Relaxed structures from a DFT study of these cases:
- MoCl5 adsorbed on a full inhibitor layer of bis(dimethylamino)dimethylsilane (bound by SiMe2(NMe2)2 → SiC6H17N2* + ½ H2; 0.7 per nm²) on bare Co(0001)
- the reaction MoCl5 → MoCl4* + Cl* at a full inhibitor layer of bis(dimethylamino)dimethylsilane (bound by SiMe2(NMe2)2 → SiC6H17N2* + ½ H2; 0.7 per nm²) on bare Co(0001)

They can include metastable forms and reference structures, such as a clean host or a free molecule. Learned potentials proposed many of the starting structures, and made any amorphous part.

A slab (C6Cl5Co112H17MoN2Si, net moment 203.1 μB), relaxed in r2SCAN+rVV10 with the first 56 atoms held:
144
Lattice="13.0347 0 0 -6.5174 11.2884 0 0 0 25" pbc="T T F"
Co 3.724 0.537 6
Co 10.242 0.537 6
Co -0.466 1.344 6
Co 6.052 1.344 6
Co 1.862 2.15 6
Co 8.38 2.15 6
Co 4.19 2.957 6
Co 10.707 2.957 6
Co 0 3.763 6
Co 6.517 3.763 6
Co 2.328 4.569 6
Co 8.845 4.569 6
Co -1.862 5.375 6
Co 4.655 5.375 6
Co 0.465 6.182 6
Co 6.983 6.182 6
Co -3.724 6.988 6
Co 2.793 6.988 6
Co -1.397 7.794 6
Co 5.121 7.794 6
Co 0.931 8.601 6
Co 7.448 8.601 6
Co -3.259 9.407 6
Co 3.259 9.407 6
Co -0.931 10.213 6
Co 5.586 10.213 6
Co -5.121 11.02 6
Co 1.397 11.02 6
Co 5.121 0.269 8.001
Co 11.638 0.269 8.001
Co 0.931 1.075 8.001
Co 7.448 1.075 8.001
Co 3.259 1.881 8.001
Co 9.776 1.881 8.001
Co -0.931 2.688 8.001
Co 5.586 2.688 8.001
Co 1.397 3.494 8.001
Co 7.914 3.494 8.001
Co 3.724 4.3 8.001
Co 10.242 4.3 8.001
Co -0.465 5.107 8.001
Co 6.052 5.107 8.001
Co 1.862 5.913 8.001
Co 8.38 5.913 8.001
Co -2.328 6.719 8.001
Co 4.19 6.719 8.001
Co 0 7.526 8.001
Co 6.517 7.526 8.001
Co -4.19 8.332 8.001
Co 2.328 8.332 8.001
Co -1.862 9.138 8.001
Co 4.655 9.138 8.001
Co 0.466 9.945 8.001
Co 6.983 9.945 8.001
Co -3.724 10.751 8.001
Co 2.793 10.751 8.001
Co 6.059 1.36 10.046
Co 8.397 2.156 10.048
Co 6.523 3.772 10.046
Co 2.335 4.577 10.045
Co 4.659 5.384 10.048
Co 2.799 6.998 10.04
Co -1.384 7.794 10.047
Co 7.432 8.615 10.045
Co 3.72 0.527 10.079
Co 10.264 0.559 10.081
Co -0.456 1.344 10.083
Co 1.862 2.157 10.059
Co 4.192 2.959 10.054
Co 10.72 2.962 10.082
Co 0.003 3.77 10.073
Co 8.858 4.583 10.059
Co -1.841 5.361 10.069
Co 0.466 6.194 10.072
Co 6.988 6.19 10.077
Co -3.711 6.985 10.051
Co 5.129 7.809 10.062
Co 0.941 8.617 10.083
Co -3.254 9.422 10.079
Co 3.274 9.42 10.05
Co -0.897 10.24 10.054
Co 5.587 10.242 10.076
Co -5.089 11.034 10.089
Co 1.409 11.03 10.053
Co -1.814 9.149 11.949
Co 6.982 9.962 11.946
Co 5.121 0.311 11.957
Co 0.952 1.088 12.027
Co 7.45 1.078 11.964
Co 3.255 1.888 11.972
Co 9.739 1.904 12.007
Co -0.921 2.695 12.018
Co 5.581 2.691 11.974
Co 1.419 3.528 11.96
Co 7.904 3.509 11.952
Co 3.727 4.299 11.977
Co 10.232 4.311 12.013
Co 6.025 5.081 11.969
Co 1.876 5.924 11.967
Co 8.347 5.916 12.026
Co -2.312 6.724 11.952
Co 4.199 6.71 11.96
Co 6.508 7.524 12.014
Co 0.039 7.561 12.032
Co -4.21 8.312 11.955
Co 2.372 8.328 11.958
Co 4.665 9.146 11.999
Co 0.484 9.967 12.048
Co 2.798 10.761 11.957
Co 11.642 0.292 12.101
Co -0.427 5.119 12.05
Co -3.703 10.721 12.171
C -0.512 1.298 13.682
H 0.585 1.18 13.922
H -0.683 2.396 13.896
H 9.261 2.202 13.955
Cl -1.881 5.591 13.994
Cl 7.908 7.182 14.074
Cl -0.404 8.931 14.109
Mo -2.782 8.112 14.169
H 5.279 8.642 14.207
H 3.862 9.707 14.383
Cl -3.626 10.399 14.489
H 10.502 3.035 14.943
C 4.682 9.237 14.934
C 9.711 2.289 14.996
H 2.011 11.084 14.967
Si 11.841 0.608 15.356
N 10.167 1.037 15.5
H 8.892 2.697 15.599
H 4.237 8.512 15.629
N 5.48 10.215 15.623
C 9.087 0.14 15.856
H 7.165 8.978 15.962
H 2.95 10.558 16.386
H 8.373 0.654 16.507
H 0.895 1.382 16.483
H -0.371 2.606 16.517
Cl -2.703 7.776 16.498
C 6.47 9.619 16.51
C -0.178 1.534 16.615
H -5.978 10.385 17.011
H 5.976 9.008 17.275
H -0.448 1.243 17.633

A slab (C6Cl5Co112H17MoN2Si, net moment 202.3 μB), relaxed in r2SCAN+rVV10 with the first 56 atoms held:
144
Lattice="13.0347 0 0 -6.5174 11.2884 0 0 0 25" pbc="T T F"
Co 3.724 0.537 6
Co 10.242 0.537 6
Co -0.466 1.344 6
Co 6.052 1.344 6
Co 1.862 2.15 6
Co 8.38 2.15 6
Co 4.19 2.957 6
Co 10.707 2.957 6
Co 0 3.763 6
Co 6.517 3.763 6
Co 2.328 4.569 6
Co 8.845 4.569 6
Co -1.862 5.375 6
Co 4.655 5.375 6
Co 0.465 6.182 6
Co 6.983 6.182 6
Co -3.724 6.988 6
Co 2.793 6.988 6
Co -1.397 7.794 6
Co 5.121 7.794 6
Co 0.931 8.601 6
Co 7.448 8.601 6
Co -3.259 9.407 6
Co 3.259 9.407 6
Co -0.931 10.213 6
Co 5.586 10.213 6
Co -5.121 11.02 6
Co 1.397 11.02 6
Co 5.121 0.269 8.001
Co 11.638 0.269 8.001
Co 0.931 1.075 8.001
Co 7.448 1.075 8.001
Co 3.259 1.881 8.001
Co 9.776 1.881 8.001
Co -0.931 2.688 8.001
Co 5.586 2.688 8.001
Co 1.397 3.494 8.001
Co 7.914 3.494 8.001
Co 3.724 4.3 8.001
Co 10.242 4.3 8.001
Co -0.465 5.107 8.001
Co 6.052 5.107 8.001
Co 1.862 5.913 8.001
Co 8.38 5.913 8.001
Co -2.328 6.719 8.001
Co 4.19 6.719 8.001
Co 0 7.526 8.001
Co 6.517 7.526 8.001
Co -4.19 8.332 8.001
Co 2.328 8.332 8.001
Co -1.862 9.138 8.001
Co 4.655 9.138 8.001
Co 0.466 9.945 8.001
Co 6.983 9.945 8.001
Co -3.724 10.751 8.001
Co 2.793 10.751 8.001
Co 6.513 3.766 10.037
Co 8.842 4.59 10.023
Co 4.652 5.375 10.042
Co 6.982 6.19 10.045
Co 2.8 6.996 10.048
Co 5.13 7.803 10.041
Co 3.264 9.413 10.04
Co -0.897 10.239 10.042
Co -5.097 11.032 10.033
Co 3.748 0.54 10.088
Co 10.268 0.572 10.122
Co -0.472 1.34 10.084
Co 6.051 1.352 10.068
Co 1.874 2.17 10.065
Co 8.41 2.153 10.065
Co 4.189 2.955 10.065
Co 10.7 2.952 10.07
Co -0.001 3.769 10.057
Co 2.319 4.574 10.07
Co -1.848 5.397 10.078
Co 0.472 6.189 10.098
Co -3.69 7.012 10.091
Co -1.379 7.783 10.076
Co 0.936 8.605 10.099
Co 7.464 8.596 10.053
Co -3.262 9.406 10.055
Co 5.584 10.251 10.06
Co 1.409 11.022 10.055
Co 0.949 1.073 11.921
Co 7.448 1.088 11.949
Co 7.884 3.519 11.93
Co 10.203 4.341 11.905
Co 8.366 5.93 11.943
Co 4.676 9.147 11.946
Co -1.833 9.171 11.912
Co 6.99 9.942 11.915
Co 2.825 10.78 11.941
Co 3.264 1.913 12.029
Co -0.945 2.712 11.984
Co 5.599 2.707 11.974
Co 1.381 3.485 12.047
Co 3.722 4.297 11.976
Co -0.474 5.078 12.038
Co 6.037 5.112 11.967
Co 1.888 5.899 11.973
Co 4.207 6.705 11.958
Co 6.495 7.515 11.969
Co 2.419 8.323 12
Co -3.724 10.756 11.996
Co 5.157 0.261 12.081
Co -2.3 6.743 12.119
Co 0.025 7.508 12.087
Co -4.224 8.343 12.07
Co 0.487 9.976 12.065
Co 11.679 0.276 12.19
Co 9.745 1.94 12.159
C -0.496 3.402 13.84
Cl 1.23 8.6 13.89
Cl 3.654 0.356 14.045
Mo -2.413 9.078 14.132
H 0.973 1.225 14.155
H -0.834 4.385 14.21
N 12.015 0.467 14.333
N 9.713 2.267 14.294
H 0.514 3.276 14.265
H 8.242 3.794 14.327
H 9.908 4.405 14.314
Cl -4.683 8.436 14.419
H -5.676 10.758 14.384
Cl -1.885 6.739 14.483
H 8.899 0.308 14.554
C 0.422 0.431 14.673
H 7.756 1.629 14.699
Si 11.455 2.128 14.709
C 9.256 3.618 14.705
H 5.439 9.717 14.83
H 3.852 10.464 14.757
C 8.776 1.315 14.94
C 4.879 10.625 15.067
H 0.588 0.556 15.751
H 9.228 3.707 15.798
Cl -1.086 9.703 15.934
H 8.889 1.312 16.031
H 4.918 10.783 16.152
C 11.597 2.388 16.56
H -1.693 3.42 16.811
H -0.412 2.232 16.898
H 10.95 1.732 17.146

A slab (C6Cl5Co112H17MoN2Si, net moment 202.9 μB), relaxed in r2SCAN+rVV10 with the first 56 atoms held:
144
Lattice="13.0347 0 0 -6.5174 11.2884 0 0 0 25" pbc="T T F"
Co 3.724 0.537 6
Co 10.242 0.537 6
Co -0.466 1.344 6
Co 6.052 1.344 6
Co 1.862 2.15 6
Co 8.38 2.15 6
Co 4.19 2.957 6
Co 10.707 2.957 6
Co 0 3.763 6
Co 6.517 3.763 6
Co 2.328 4.569 6
Co 8.845 4.569 6
Co -1.862 5.375 6
Co 4.655 5.375 6
Co 0.465 6.182 6
Co 6.983 6.182 6
Co -3.724 6.988 6
Co 2.793 6.988 6
Co -1.397 7.794 6
Co 5.121 7.794 6
Co 0.931 8.601 6
Co 7.448 8.601 6
Co -3.259 9.407 6
Co 3.259 9.407 6
Co -0.931 10.213 6
Co 5.586 10.213 6
Co -5.121 11.02 6
Co 1.397 11.02 6
Co 5.121 0.269 8.001
Co 11.638 0.269 8.001
Co 0.931 1.075 8.001
Co 7.448 1.075 8.001
Co 3.259 1.881 8.001
Co 9.776 1.881 8.001
Co -0.931 2.688 8.001
Co 5.586 2.688 8.001
Co 1.397 3.494 8.001
Co 7.914 3.494 8.001
Co 3.724 4.3 8.001
Co 10.242 4.3 8.001
Co -0.465 5.107 8.001
Co 6.052 5.107 8.001
Co 1.862 5.913 8.001
Co 8.38 5.913 8.001
Co -2.328 6.719 8.001
Co 4.19 6.719 8.001
Co 0 7.526 8.001
Co 6.517 7.526 8.001
Co -4.19 8.332 8.001
Co 2.328 8.332 8.001
Co -1.862 9.138 8.001
Co 4.655 9.138 8.001
Co 0.466 9.945 8.001
Co 6.983 9.945 8.001
Co -3.724 10.751 8.001
Co 2.793 10.751 8.001
Co 6.518 3.769 10.05
Co 2.337 4.576 10.046
Co 4.662 5.39 10.048
Co 2.794 6.993 10.039
Co -1.387 7.784 10.024
Co 7.462 8.6 10.049
Co -3.293 9.412 10.043
Co -0.898 10.264 10.04
Co 1.399 11.019 10.031
Co 3.733 0.532 10.101
Co 10.249 0.574 10.08
Co -0.45 1.351 10.052
Co 6.045 1.361 10.056
Co 1.866 2.155 10.059
Co 8.41 2.153 10.077
Co 10.703 2.937 10.11
Co 4.191 2.965 10.057
Co 0.001 3.766 10.068
Co 8.849 4.583 10.065
Co -1.844 5.346 10.058
Co 0.464 6.183 10.082
Co 6.993 6.18 10.07
Co -3.714 6.987 10.09
Co 5.123 7.821 10.075
Co 0.928 8.61 10.068
Co 3.291 9.404 10.076
Co 5.572 10.207 10.08
Co -5.107 11.044 10.06
Co -1.863 9.132 11.846
Co 7.407 1.068 11.941
Co 7.02 9.94 11.917
Co 2.765 10.756 11.908
Co 11.685 0.303 11.979
Co 0.961 1.075 12.027
Co 3.253 1.92 11.972
Co -0.909 2.695 12.016
Co 5.59 2.692 11.982
Co 1.423 3.527 11.959
Co 7.902 3.496 11.965
Co 3.741 4.311 11.977
Co 10.222 4.274 11.983
Co 6.033 5.112 11.979
Co 1.886 5.916 11.966
Co -2.281 6.682 11.959
Co 4.209 6.745 11.969
Co 6.482 7.54 11.958
Co 0.026 7.554 12.034
Co 2.364 8.315 11.954
Co 0.463 9.932 12.028
Co 5.094 0.263 12.075
Co -0.434 5.104 12.055
Co 8.348 5.916 12.06
Co -4.19 8.297 12.058
Co -3.704 10.735 12.084
Co 9.735 1.835 12.209
Co 4.64 9.249 12.221
C -0.505 1.276 13.664
H -0.643 2.35 13.953
H 0.502 1.03 14.067
Cl -1.671 5.765 14.094
Mo -2.222 8.25 14.085
Cl 0.252 8.687 14.146
Cl 8.471 7.431 14.211
Cl -2.598 10.776 14.193
H 1.733 11.154 14.296
N 9.725 1.4 14.391
H 6.8 9.928 14.432
N 4.655 9.964 14.408
H 5.999 8.358 14.585
Si 11.233 0.461 14.721
H 7.639 1.47 14.673
H 8.988 3.348 14.693
H 2.614 9.481 14.762
C 8.466 0.776 14.854
H 10.735 3.225 14.876
C 5.949 9.405 14.882
H 3.744 8.151 14.963
C 9.794 2.719 15.077
C 3.598 9.22 15.133
H 8.495 0.549 15.928
H 6.039 9.455 15.973
H 9.669 2.607 16.16
H 3.641 9.409 16.213
C 11.617 0.677 16.54
Cl -2.133 8.318 16.458
H 12.549 0.18 16.812
H 11.745 1.735 16.771
H 10.831 0.291 17.193

A slab (C6Co112H17N2Si, net moment 200.3 μB), relaxed in r2SCAN+rVV10 with the first 56 atoms held:
138
Lattice="13.0347 0 0 -6.5174 11.2884 0 0 0 25" pbc="T T F"
Co 3.724 0.537 6
Co 10.242 0.537 6
Co -0.466 1.344 6
Co 6.052 1.344 6
Co 1.862 2.15 6
Co 8.38 2.15 6
Co 4.19 2.957 6
Co 10.707 2.957 6
Co 0 3.763 6
Co 6.517 3.763 6
Co 2.328 4.569 6
Co 8.845 4.569 6
Co -1.862 5.375 6
Co 4.655 5.375 6
Co 0.465 6.182 6
Co 6.983 6.182 6
Co -3.724 6.988 6
Co 2.793 6.988 6
Co -1.397 7.794 6
Co 5.121 7.794 6
Co 0.931 8.601 6
Co 7.448 8.601 6
Co -3.259 9.407 6
Co 3.259 9.407 6
Co -0.931 10.213 6
Co 5.586 10.213 6
Co -5.121 11.02 6
Co 1.397 11.02 6
Co 5.121 0.269 8.001
Co 11.638 0.269 8.001
Co 0.931 1.075 8.001
Co 7.448 1.075 8.001
Co 3.259 1.881 8.001
Co 9.776 1.881 8.001
Co -0.931 2.688 8.001
Co 5.586 2.688 8.001
Co 1.397 3.494 8.001
Co 7.914 3.494 8.001
Co 3.724 4.3 8.001
Co 10.242 4.3 8.001
Co -0.465 5.107 8.001
Co 6.052 5.107 8.001
Co 1.862 5.913 8.001
Co 8.38 5.913 8.001
Co -2.328 6.719 8.001
Co 4.19 6.719 8.001
Co 0 7.526 8.001
Co 6.517 7.526 8.001
Co -4.19 8.332 8.001
Co 2.328 8.332 8.001
Co -1.862 9.138 8.001
Co 4.655 9.138 8.001
Co 0.466 9.945 8.001
Co 6.983 9.945 8.001
Co -3.724 10.751 8.001
Co 2.793 10.751 8.001
Co 6.054 1.359 10.049
Co 0.935 8.606 10.047
Co 7.462 8.605 10.04
Co 1.393 11.023 10.028
Co 3.732 0.548 10.057
Co 10.248 0.572 10.08
Co -0.446 1.353 10.059
Co 1.869 2.156 10.072
Co 8.41 2.155 10.089
Co 10.706 2.943 10.109
Co 4.196 2.97 10.063
Co 0.002 3.765 10.065
Co 6.522 3.774 10.058
Co 2.336 4.579 10.057
Co 8.85 4.576 10.054
Co -1.855 5.377 10.058
Co 4.664 5.391 10.061
Co 0.472 6.187 10.065
Co 6.988 6.191 10.061
Co -3.715 6.989 10.063
Co 2.797 6.992 10.055
Co -1.391 7.798 10.063
Co 5.123 7.821 10.085
Co -3.252 9.411 10.057
Co 3.291 9.401 10.079
Co -0.932 10.22 10.059
Co 5.572 10.204 10.089
Co -5.115 11.036 10.053
Co 7.026 9.918 11.938
Co 2.762 10.745 11.91
Co 5.113 0.27 11.983
Co 11.685 0.299 11.976
Co 0.966 1.064 12.04
Co 7.415 1.073 11.952
Co 3.269 1.89 11.984
Co -0.908 2.709 12.029
Co 5.593 2.7 11.987
Co 1.429 3.523 11.974
Co 7.911 3.505 11.973
Co 3.739 4.312 11.989
Co 10.245 4.297 11.979
Co -0.461 5.106 11.987
Co 6.05 5.126 11.994
Co 1.873 5.927 11.989
Co 8.384 5.913 11.986
Co -2.321 6.718 11.99
Co 4.204 6.753 11.985
Co 0.003 7.526 11.988
Co 6.509 7.533 11.978
Co -4.177 8.323 11.98
Co 2.317 8.326 11.97
Co -1.858 9.135 11.99
Co 0.458 9.938 11.965
Co -3.705 10.75 11.975
Co 9.741 1.834 12.204
Co 4.64 9.237 12.229
C -0.508 1.244 13.67
H -0.641 2.318 13.961
H 0.499 0.992 14.069
H 1.734 11.174 14.346
N 9.731 1.413 14.401
N 4.625 9.924 14.414
H 6.762 9.909 14.545
H 5.989 8.323 14.612
H 2.573 9.398 14.617
Si 11.22 0.434 14.707
H 7.647 1.499 14.689
H 8.996 3.361 14.698
H 10.749 3.254 14.805
C 8.472 0.807 14.884
C 5.9 9.361 14.94
H 3.714 8.112 14.965
C 9.821 2.743 15.061
C 3.531 9.182 15.085
H 8.509 0.607 15.964
H 5.926 9.387 16.036
H 9.741 2.65 16.15
H 3.482 9.412 16.158
C 11.607 0.638 16.533
H 12.545 0.149 16.796
H 11.729 1.697 16.767
H 10.829 0.242 17.191

A slab (C6Cl5Co112H17MoN2Si, net moment 202.6 μB), relaxed in r2SCAN+rVV10 with the first 56 atoms held:
144
Lattice="13.0347 0 0 -6.5174 11.2884 0 0 0 25" pbc="T T F"
Co 3.724 0.537 6
Co 10.242 0.537 6
Co -0.466 1.344 6
Co 6.052 1.344 6
Co 1.862 2.15 6
Co 8.38 2.15 6
Co 4.19 2.957 6
Co 10.707 2.957 6
Co 0 3.763 6
Co 6.517 3.763 6
Co 2.328 4.569 6
Co 8.845 4.569 6
Co -1.862 5.375 6
Co 4.655 5.375 6
Co 0.465 6.182 6
Co 6.983 6.182 6
Co -3.724 6.988 6
Co 2.793 6.988 6
Co -1.397 7.794 6
Co 5.121 7.794 6
Co 0.931 8.601 6
Co 7.448 8.601 6
Co -3.259 9.407 6
Co 3.259 9.407 6
Co -0.931 10.213 6
Co 5.586 10.213 6
Co -5.121 11.02 6
Co 1.397 11.02 6
Co 5.121 0.269 8.001
Co 11.638 0.269 8.001
Co 0.931 1.075 8.001
Co 7.448 1.075 8.001
Co 3.259 1.881 8.001
Co 9.776 1.881 8.001
Co -0.931 2.688 8.001
Co 5.586 2.688 8.001
Co 1.397 3.494 8.001
Co 7.914 3.494 8.001
Co 3.724 4.3 8.001
Co 10.242 4.3 8.001
Co -0.465 5.107 8.001
Co 6.052 5.107 8.001
Co 1.862 5.913 8.001
Co 8.38 5.913 8.001
Co -2.328 6.719 8.001
Co 4.19 6.719 8.001
Co 0 7.526 8.001
Co 6.517 7.526 8.001
Co -4.19 8.332 8.001
Co 2.328 8.332 8.001
Co -1.862 9.138 8.001
Co 4.655 9.138 8.001
Co 0.466 9.945 8.001
Co 6.983 9.945 8.001
Co -3.724 10.751 8.001
Co 2.793 10.751 8.001
Co 6.513 3.788 10.042
Co 8.839 4.606 10.035
Co 2.795 7 10.046
Co -1.368 7.772 10.021
Co -3.296 9.407 10.02
Co 3.266 9.415 10.039
Co -0.872 10.266 10.025
Co -5.095 11.029 10.036
Co 3.749 0.537 10.08
Co 10.268 0.57 10.136
Co -0.473 1.334 10.076
Co 6.065 1.37 10.051
Co 1.873 2.172 10.058
Co 8.415 2.156 10.061
Co 10.698 2.948 10.081
Co 4.191 2.963 10.05
Co 0.002 3.764 10.058
Co 2.315 4.572 10.067
Co -1.847 5.379 10.063
Co 4.658 5.386 10.056
Co 0.475 6.186 10.098
Co 6.976 6.193 10.1
Co -3.712 7.013 10.108
Co 5.137 7.804 10.061
Co 0.915 8.618 10.102
Co 7.457 8.584 10.087
Co 5.584 10.246 10.064
Co 1.414 11.019 10.074
Co -1.839 9.172 11.779
Co 0.97 1.063 11.911
Co 7.894 3.493 11.916
Co 10.205 4.336 11.914
Co 7.004 9.94 11.925
Co 5.146 0.297 12.043
Co 7.459 1.095 11.95
Co 3.272 1.92 11.991
Co -0.92 2.692 11.979
Co 5.597 2.706 11.952
Co 3.705 4.306 11.961
Co -0.47 5.071 12.035
Co 6.002 5.083 12.042
Co 1.887 5.915 11.979
Co 8.388 5.926 12.019
Co -2.299 6.728 12.02
Co 4.167 6.728 11.961
Co 2.331 8.343 11.971
Co 4.657 9.147 11.952
Co -3.692 10.771 12.011
Co 2.818 10.766 11.963
Co 1.379 3.476 12.065
Co 0.004 7.492 12.073
Co 6.493 7.568 12.058
Co -4.152 8.369 12.128
Co 0.49 9.959 12.141
Co 11.695 0.266 12.176
Co 9.773 1.937 12.194
C -0.294 3.302 13.824
Cl 6.894 6.138 13.89
Mo -1.764 9.198 13.986
Cl 3.939 0.269 14.158
H 0.729 3.11 14.198
H 10.257 4.476 14.163
N 12.044 0.364 14.316
H 1.074 0.94 14.261
N 9.898 2.363 14.337
H -0.57 4.279 14.252
Cl -0.984 6.889 14.255
H -5.738 10.482 14.339
H 8.563 4.001 14.397
Cl 0.44 9.953 14.57
H 3.76 10.498 14.618
C 0.43 0.167 14.695
Si 11.627 2.066 14.706
C 9.591 3.773 14.681
Cl -3.933 8.483 14.658
H 8.973 0.504 14.801
H 7.904 1.891 14.8
H 5.272 9.623 14.78
C 4.775 10.572 14.998
C 8.906 1.549 15.075
H 0.557 0.185 15.785
H 9.69 3.952 15.76
H 4.758 10.715 16.086
H 9.025 1.657 16.161
C -1.183 2.281 16.556
H -0.134 2.149 16.829
H -1.457 3.293 16.86
H 11.262 1.583 17.153
